Relaxed structures from a DFT study of one Ir atom on free-standing monolayer 1T-TiS2 with two S vacancies, one in each face and as close as they can be

They can include metastable forms and reference structures, such as a clean host or a free molecule. Learned potentials proposed many of the starting structures, and made any amorphous part.

A slab (IrS30Ti16, net moment 2 μB), relaxed in r2SCAN+rVV10:
47
Lattice="13.645 0 0 -6.8225 11.8169 0 0 0 17" pbc="T T F"
S 0.809 2.466 7.027
S -0.876 5.416 6.985
S 2.569 5.43 7.016
S 9.324 5.407 6.996
S -2.592 8.385 6.993
S 0.86 8.397 7.027
S -4.308 11.316 7.041
S -0.855 11.357 7.011
S 11.07 2.44 7.063
S 4.227 2.462 7.098
S 7.669 2.456 7.09
S 5.942 5.445 7.1
S 7.621 8.408 7.082
S 4.247 8.471 7.167
S 2.625 11.29 7.16
Ti -0.884 7.409 8.333
Ti 0.871 4.5 8.391
Ti 11.017 4.48 8.38
Ti 2.521 7.318 8.448
Ti 9.369 7.338 8.389
Ti -2.519 10.393 8.408
Ti 0.758 10.381 8.44
Ti 5.914 1.521 8.476
Ti 9.374 1.489 8.527
Ti -0.825 1.758 8.55
Ti 4.244 4.361 8.47
Ti 7.629 4.421 8.479
Ti 5.949 7.392 8.545
Ti 2.34 1.385 8.615
Ti -5.744 10.263 8.575
Ti 3.993 10.207 8.762
S -2.58 6.421 9.806
S 0.792 6.415 9.823
S -0.893 9.346 9.828
Ir 0.624 0.401 9.904
S 4.223 0.465 9.876
S 7.63 0.5 9.884
S 11.164 0.496 9.851
S 2.485 3.468 9.872
S 5.931 3.451 9.91
S 9.371 3.484 9.876
S -0.873 3.563 9.905
S 4.219 6.399 9.885
S 7.678 6.412 9.878
S -4.195 9.322 9.915
S 5.984 9.46 9.859
S 2.395 9.293 10.015

A slab (IrS30Ti16, net moment 2 μB), relaxed in r2SCAN+rVV10:
47
Lattice="13.645 0 0 -6.8225 11.8169 0 0 0 17" pbc="T T F"
S 4.371 2.523 6.939
S 11.012 2.473 7.028
S -0.841 5.425 6.99
S 9.39 5.419 6.999
S 2.599 5.462 7.02
S 7.646 8.301 7.031
S -2.552 8.374 6.998
S 0.892 8.392 7.028
S -0.791 11.331 7.022
S 0.831 2.402 7.071
S 7.694 2.465 7.05
S 5.985 5.43 7.059
S -4.328 11.335 7.072
S 4.3 8.482 7.176
S 2.676 11.305 7.172
Ti 2.813 1.623 8.244
Ti -0.942 1.738 8.436
Ti 0.867 4.477 8.378
Ti 11.034 4.495 8.434
Ti 9.42 7.31 8.444
Ti -0.842 7.399 8.367
Ti -5.792 10.135 8.443
Ti -2.513 10.35 8.388
Ti 6.101 1.485 8.477
Ti 7.669 4.421 8.469
Ti 4.329 4.539 8.477
Ti 2.54 7.369 8.453
Ti 0.826 10.341 8.46
Ti 9.42 1.497 8.55
Ti 6.012 7.413 8.551
Ti 4.141 10.276 8.706
Ir 6.173 11.445 9.597
S 4.213 0.531 9.781
S 2.566 3.392 9.772
S -2.528 6.423 9.845
S 0.835 6.398 9.833
S -0.868 9.356 9.837
S 7.628 0.48 9.915
S -0.825 3.518 9.876
S 5.986 3.459 9.87
S 9.391 3.532 9.886
S 4.224 6.375 9.908
S 7.745 6.374 9.885
S -4.193 9.349 9.881
S 2.492 9.32 10.001
S 10.962 0.676 10.061
S 6.063 9.16 10.061

A slab (IrS30Ti16, net moment 1 μB), relaxed in r2SCAN+rVV10:
47
Lattice="13.645 0 0 -6.8225 11.8169 0 0 0 17" pbc="T T F"
S 1.125 2.751 6.658
S 10.816 2.59 6.932
S 4.328 2.565 7.127
S 7.514 2.579 7.111
S -0.869 5.46 7.204
S 9.234 5.544 7.238
S -4.365 11.14 7.179
S -0.835 11.296 7.206
S 2.598 5.465 7.295
S 5.951 5.523 7.328
S -2.598 8.331 7.269
S 0.881 8.354 7.332
S 4.279 8.327 7.444
S 7.592 8.464 7.473
S 2.738 11.298 7.483
Ti -0.737 2.138 7.769
Ti 2.481 1.42 8.224
Ti 9.069 1.657 8.379
Ti 10.987 4.533 8.499
S 5.825 11.755 8.458
Ti 5.821 1.471 8.613
Ti 0.894 4.534 8.639
Ti 4.383 4.48 8.609
Ti -2.511 10.349 8.593
Ti 7.64 4.545 8.745
Ti -0.894 7.422 8.665
Ti 0.844 10.345 8.682
Ti 2.491 7.257 8.838
Ti -4.275 7.403 8.764
Ti 4.163 10 8.919
Ti -5.839 10.336 8.938
Ti 5.996 7.384 8.961
Ir 0.606 1.172 9.638
S -0.988 3.31 9.782
S 4.159 0.516 9.915
S 7.655 0.588 9.97
S 9.374 3.368 9.954
S 2.149 2.997 10.091
S 5.884 3.426 10.067
S -2.571 6.349 10.071
S -0.89 9.38 10.077
S 4.205 6.247 10.213
S 0.746 6.342 10.152
S -4.2 9.404 10.22
S 7.738 6.371 10.261
S 2.457 9.325 10.273
S 5.983 9.347 10.342

A slab (IrS30Ti16, net moment 1 μB), relaxed in r2SCAN+rVV10:
47
Lattice="13.645 0 0 -6.8225 11.8169 0 0 0 17" pbc="T T F"
S 0.948 2.674 6.618
S -4.015 11.424 6.575
S 10.961 2.524 6.787
S 4.362 2.555 6.86
S 7.555 2.552 6.899
S -0.921 5.541 6.887
S 2.619 5.498 6.939
S 9.254 5.529 7.027
S -2.693 8.377 7.031
S 0.864 8.404 7.022
S -0.817 11.332 6.983
S 5.933 5.491 7.111
S 4.291 8.348 7.255
S 2.825 11.303 7.341
S 7.506 8.573 7.472
Ir -5.987 11.657 7.677
Ti -0.79 1.926 7.909
Ti 2.613 1.522 8.076
Ti 9.147 1.677 8.19
Ti 0.872 4.563 8.234
Ti -2.625 4.583 8.287
Ti -2.617 10.397 8.313
Ti 5.898 1.514 8.415
Ti 4.218 4.401 8.437
Ti -0.881 7.454 8.357
Ti 0.805 10.373 8.414
Ti 7.612 4.53 8.494
Ti 2.459 7.282 8.507
Ti -4.258 7.387 8.576
Ti 5.894 7.187 8.774
Ti 4.139 9.957 8.816
S 5.808 11.784 9.17
Ti 7.513 9.936 9.318
S -0.856 3.41 9.603
S 4.111 0.554 9.684
S 7.68 0.594 9.75
S 2.443 3.347 9.651
S 9.426 3.38 9.741
S -2.517 6.364 9.846
S 0.719 6.363 9.813
S -0.88 9.421 9.77
S 5.907 3.414 9.85
S 4.09 6.226 9.987
S 7.723 6.304 10.042
S 2.374 9.274 10.039
S -4.068 9.372 10.086
S 5.687 8.983 10.425

A slab (IrS30Ti16, net moment 1 μB), relaxed in r2SCAN+rVV10:
47
Lattice="13.645 0 0 -6.8225 11.8169 0 0 0 17" pbc="T T F"
S -4.11 11.238 6.765
S 0.638 2.441 7.016
S 4.314 2.526 7.026
S 9.309 5.349 7.105
S -0.872 5.397 7.089
S -2.497 8.265 7.052
S -0.712 11.34 7.066
S 7.658 2.449 7.182
S 11.075 2.394 7.238
S 5.875 5.292 7.172
S 2.572 5.449 7.212
S 7.6 8.313 7.168
S 0.959 8.367 7.207
S 2.666 11.331 7.347
S 4.413 8.609 7.606
Ti 2.51 1.397 8.025
Ti -5.45 10.181 8.313
Ti -2.338 10.287 8.392
Ti 0.852 4.449 8.501
Ti 11.078 4.426 8.479
Ti 5.942 7.043 8.528
Ti 9.438 7.243 8.471
Ti -0.831 7.346 8.489
Ti 5.93 1.444 8.574
Ti 7.656 4.313 8.629
Ti 0.792 10.341 8.642
Ti 9.323 1.551 8.686
Ti 4.096 4.252 8.683
Ti 2.551 7.355 8.666
Ti -0.841 1.638 8.823
Ti 3.971 10.493 9.012
S 6.442 10.833 9.616
S 4.123 0.411 9.742
Ir 1.064 0.846 9.93
S 2.267 3.011 9.916
S -2.554 6.402 9.924
S -4.141 9.296 9.869
S 7.561 0.506 10.031
S 5.91 3.358 10.015
S 9.346 3.534 10.041
S -0.924 3.574 10.043
S 0.838 6.348 9.992
S 4.275 6.296 10.039
S 7.661 6.406 9.959
S -0.884 9.296 9.966
S 10.929 0.727 10.226
S 2.458 9.333 10.235

A slab (IrS30Ti16, net moment 1 μB), relaxed in r2SCAN+rVV10:
47
Lattice="13.645 0 0 -6.8225 11.8169 0 0 0 17" pbc="T T F"
S 9.334 5.388 6.84
S 7.764 8.187 6.846
S 0.901 8.349 6.821
S 4.355 8.355 6.842
S 2.649 11.352 6.763
S 7.545 2.457 6.85
S 11.037 2.606 6.927
S 5.955 5.278 6.912
S -2.494 8.444 6.94
S -0.925 11.32 6.93
S 4.159 2.407 6.996
S 2.511 5.297 7.032
S -0.722 5.379 6.982
S -5.117 11.453 7.36
S 0.335 2.071 7.74
Ti 9.24 1.536 8.095
Ti 2.618 7.353 8.205
Ti 4.176 10.269 8.168
Ti 0.91 10.355 8.191
Ti -2.59 4.738 8.273
Ti -4.066 7.223 8.286
Ti 6.02 7.153 8.256
Ti -0.745 7.408 8.297
Ti 5.998 1.447 8.398
Ti 7.692 4.411 8.371
Ti 2.691 1.615 8.497
Ti 4.27 4.44 8.469
Ti 8.016 9.615 8.55
Ti -2.302 10.211 8.517
Ti 0.789 4.547 8.647
Ir 6.461 11.754 8.585
Ti 12.026 2.289 8.989
S 2.64 9.366 9.625
S 7.772 0.489 9.678
S 9.568 3.343 9.691
S 7.723 6.391 9.733
S 4.307 6.468 9.747
S 6.069 9.642 9.677
S 11.238 0.345 9.76
S 4.219 0.457 9.803
S 6.033 3.403 9.805
S -2.465 6.506 9.815
S 0.971 6.564 9.81
S -0.64 9.351 9.79
S 2.571 3.44 9.93
S -3.971 9.163 9.962
S -0.896 4.023 10.237

A slab (IrS30Ti16, net moment 1 μB), relaxed in r2SCAN+rVV10:
47
Lattice="13.645 0 0 -6.8225 11.8169 0 0 0 17" pbc="T T F"
S 7.645 8.2 6.813
S -4.109 11.285 6.802
S 4.302 2.488 6.888
S 7.701 2.502 6.946
S 9.35 5.397 6.927
S -2.496 8.32 6.871
S 0.887 8.382 6.926
S -0.743 11.342 6.883
S 5.927 5.39 6.981
S 4.297 8.397 6.967
S 2.672 11.372 7.014
S 11.057 2.581 7.116
S -0.785 5.373 7.112
S 2.458 5.376 7.079
S 0.448 1.284 7.957
Ti -5.646 10.062 8.074
Ti -2.423 10.3 8.245
Ti 2.875 1.41 8.267
Ti 9.425 7.3 8.321
Ti 2.59 7.405 8.304
Ti -0.865 7.49 8.343
Ti 0.88 10.353 8.319
Ti 6.073 1.473 8.36
Ti 9.242 1.536 8.439
Ti 7.635 4.443 8.403
Ti 4.28 4.453 8.428
Ti 5.999 7.376 8.431
Ti 4.184 10.253 8.418
Ti -2.68 4.678 8.482
Ti 0.797 4.714 8.718
Ti 12.217 2.067 8.965
Ir 6.239 11.4 9.081
S 4.287 0.45 9.75
S 2.5 3.303 9.676
S -4.207 9.392 9.684
S 7.649 0.462 9.829
S 5.956 3.434 9.806
S 4.257 6.393 9.789
S 7.709 6.398 9.786
S 2.57 9.336 9.808
S 6.106 9.256 9.835
S -0.798 9.415 9.756
S 9.324 3.496 9.862
S -2.563 6.598 9.85
S 0.904 6.601 9.918
S 10.997 0.468 10.056
S -0.908 3.882 10.198

A slab (IrS30Ti16, net moment 3 μB), relaxed in r2SCAN+rVV10:
47
Lattice="13.645 0 0 -6.8225 11.8169 0 0 0 17" pbc="T T F"
S 4.337 2.505 6.941
S 7.659 2.446 7.048
S 10.979 2.455 7.022
S -0.871 5.415 7.003
S 2.565 5.447 7.03
S 5.948 5.413 7.049
S 9.344 5.397 6.987
S 7.615 8.283 7.022
S -2.573 8.358 7.006
S 0.859 8.375 7.043
S -0.825 11.317 7.032
S 0.797 2.39 7.08
S -4.356 11.315 7.082
S 4.269 8.462 7.166
S 2.638 11.288 7.166
Ti 2.781 1.607 8.25
Ti -0.987 1.738 8.446
Ti 7.646 4.412 8.449
Ti 0.835 4.45 8.395
Ti 11.004 4.51 8.44
Ti 9.405 7.276 8.444
Ti -0.865 7.381 8.394
Ti -5.814 10.097 8.447
Ti -2.552 10.319 8.4
Ti 6.069 1.469 8.478
Ti 9.402 1.496 8.541
Ti 4.304 4.523 8.475
Ti 2.525 7.352 8.455
Ti 5.996 7.397 8.54
Ti 0.803 10.332 8.456
Ti 4.124 10.262 8.686
Ir 6.127 11.419 9.584
S 4.191 0.52 9.781
S 2.544 3.376 9.778
S 0.824 6.385 9.842
S -0.884 9.344 9.844
S 7.607 0.464 9.909
S 5.962 3.446 9.864
S -0.844 3.508 9.891
S 9.355 3.513 9.878
S -2.535 6.418 9.864
S 4.204 6.361 9.906
S 7.715 6.35 9.878
S -4.211 9.337 9.892
S 2.478 9.311 9.993
S 10.934 0.673 10.059
S 6.047 9.137 10.058

A slab (IrS30Ti16, net moment 2 μB), relaxed in r2SCAN+rVV10:
47
Lattice="13.645 0 0 -6.8225 11.8169 0 0 0 17" pbc="T T F"
S 4.413 2.529 6.988
S 0.826 2.363 7.141
S 11.002 2.501 7.08
S -0.867 5.411 7.122
S 2.59 5.424 7.117
S -2.559 8.339 7.124
S 7.682 8.258 7.09
S 0.879 8.371 7.092
S 4.323 8.354 7.129
S -4.353 11.327 7.149
S -0.819 11.323 7.117
S 2.585 11.357 7.124
Ir 6.176 11.417 7.09
S 7.701 2.477 7.172
S 6.016 5.407 7.177
S 9.388 5.402 7.192
Ti 2.817 1.614 8.242
Ti 12.553 1.557 8.417
Ti 7.636 10.065 8.443
Ti 4.466 10.438 8.388
Ti 0.86 4.427 8.456
Ti -0.819 7.402 8.524
Ti 2.563 7.458 8.531
Ti -2.562 10.332 8.474
Ti 0.899 10.302 8.526
Ti 6.052 1.441 8.56
Ti 9.327 1.433 8.592
Ti -2.557 4.484 8.608
Ti 4.289 4.504 8.552
Ti -4.207 7.34 8.617
Ti 5.937 7.324 8.608
Ti 7.693 4.415 8.667
S 4.186 0.531 9.842
S 2.562 3.352 9.835
S -0.814 3.412 9.915
S 0.868 6.377 9.901
S -4.262 9.383 9.934
S -0.859 9.367 9.912
S 2.584 9.361 9.904
S 7.665 0.467 9.99
S 11.119 0.509 9.957
S 5.95 3.427 9.974
S 9.402 3.438 10.006
S -2.516 6.415 10.003
S 4.242 6.394 9.985
S 7.686 6.407 10.012
S 6.004 9.357 9.97

A slab (IrS30Ti16, net moment 3 μB), relaxed in r2SCAN+rVV10:
47
Lattice="13.645 0 0 -6.8225 11.8169 0 0 0 17" pbc="T T F"
S 0.828 2.466 7.028
S -0.851 5.414 6.99
S 2.591 5.432 7.011
S 9.351 5.409 6.999
S -2.566 8.384 6.991
S 0.882 8.397 7.024
S -4.28 11.317 7.03
S -0.83 11.365 7.007
S 11.103 2.439 7.068
S 4.252 2.469 7.086
S 7.694 2.462 7.083
S 5.969 5.45 7.093
S 7.657 8.409 7.079
S 2.644 11.297 7.148
S 4.271 8.472 7.158
Ti -0.854 7.403 8.335
Ti 0.908 4.49 8.39
Ti 11.043 4.476 8.38
Ti 2.546 7.323 8.441
Ti 9.397 7.34 8.392
Ti -2.48 10.377 8.407
Ti 0.778 10.378 8.447
Ti 5.926 1.516 8.457
Ti 9.392 1.484 8.518
Ti 4.279 4.375 8.465
Ti 7.651 4.422 8.473
Ti 5.979 7.41 8.538
Ti 2.378 1.382 8.598
Ti -0.795 1.748 8.566
Ti -5.7 10.268 8.572
Ti 4.009 10.214 8.748
S 11.185 0.495 9.848
S -2.549 6.413 9.806
S 0.826 6.41 9.821
S -0.865 9.335 9.831
S 6.01 9.47 9.84
Ir 0.683 0.41 9.911
S 4.254 0.467 9.87
S 7.655 0.502 9.877
S 2.517 3.469 9.864
S 5.958 3.45 9.899
S 9.395 3.481 9.869
S -0.842 3.561 9.909
S 4.249 6.401 9.876
S 7.705 6.413 9.874
S -4.165 9.318 9.919
S 2.425 9.288 10.01

A slab (IrS30Ti16, net moment 3 μB), relaxed in r2SCAN+rVV10:
47
Lattice="13.645 0 0 -6.8225 11.8169 0 0 0 17" pbc="T T F"
S 4.393 2.534 6.99
S 10.983 2.503 7.084
S -0.888 5.409 7.127
S 2.567 5.42 7.125
S -2.578 8.341 7.131
S 7.659 8.262 7.089
S 0.859 8.371 7.101
S 4.298 8.355 7.137
S -0.837 11.32 7.123
S 2.562 11.356 7.132
Ir 6.127 11.415 7.086
S 0.807 2.352 7.163
S 7.683 2.488 7.17
S 5.99 5.414 7.179
S 9.366 5.409 7.194
S -4.367 11.329 7.151
Ti 2.809 1.607 8.253
Ti 12.518 1.55 8.431
Ti 7.611 10.078 8.427
Ti 4.437 10.442 8.406
Ti 0.838 4.407 8.465
Ti -0.835 7.397 8.527
Ti 2.535 7.447 8.535
Ti -2.573 10.336 8.481
Ti 0.89 10.307 8.544
Ti 6.038 1.447 8.555
Ti 9.296 1.445 8.596
Ti -2.58 4.481 8.609
Ti 4.27 4.501 8.557
Ti -4.228 7.347 8.619
Ti 5.907 7.335 8.609
Ti 7.671 4.42 8.665
S 2.547 3.351 9.844
S 4.173 0.525 9.853
S -0.841 3.413 9.923
S 0.848 6.373 9.908
S -4.289 9.385 9.927
S -0.879 9.36 9.917
S 2.563 9.352 9.915
S 7.646 0.456 9.995
S 11.095 0.505 9.974
S 5.935 3.427 9.976
S 9.382 3.439 10.01
S -2.536 6.414 10
S 4.227 6.391 9.989
S 7.668 6.409 10.009
S 5.991 9.357 9.97

A slab (S30Ti16, net moment 2 μB), relaxed in r2SCAN+rVV10:
46
Lattice="13.645 0 0 -6.8225 11.8169 0 0 0 17" pbc="T T F"
S 0.998 2.606 6.877
S 10.864 2.604 6.877
S 4.354 2.561 7.028
S 7.511 2.559 7.026
S -0.892 5.513 7.118
S 2.588 5.488 7.138
S 9.273 5.486 7.135
S 5.933 5.423 7.207
S 4.254 8.294 7.23
S 7.606 8.292 7.228
S -2.618 8.397 7.211
S 0.833 8.397 7.212
S -0.893 11.302 7.181
S -4.459 11.324 7.339
S 2.672 11.322 7.338
Ti -0.892 2.034 7.937
S 5.928 11.599 8.113
Ti 2.791 1.646 8.319
Ti 9.071 1.644 8.318
Ti 0.885 4.546 8.493
Ti 10.974 4.546 8.492
Ti 5.932 1.49 8.588
Ti 4.27 4.512 8.637
Ti 7.596 4.511 8.637
Ti 2.443 7.317 8.65
Ti 9.412 7.317 8.646
Ti -0.896 7.402 8.577
Ti -2.587 10.365 8.613
Ti 0.798 10.363 8.611
Ti 4.166 10.006 8.664
Ti 7.69 10.004 8.664
Ti 5.931 7.28 8.753
S -0.894 3.319 9.781
S 4.159 0.563 9.938
S 7.701 0.562 9.938
S 2.481 3.369 9.885
S 9.378 3.369 9.886
S 5.931 3.455 10.016
S -2.548 6.38 10.025
S 0.758 6.379 10.026
S -0.895 9.401 10.019
S 4.175 6.344 10.109
S 7.685 6.342 10.109
S -4.286 9.345 10.096
S 2.498 9.346 10.096
S 5.928 9.277 10.123
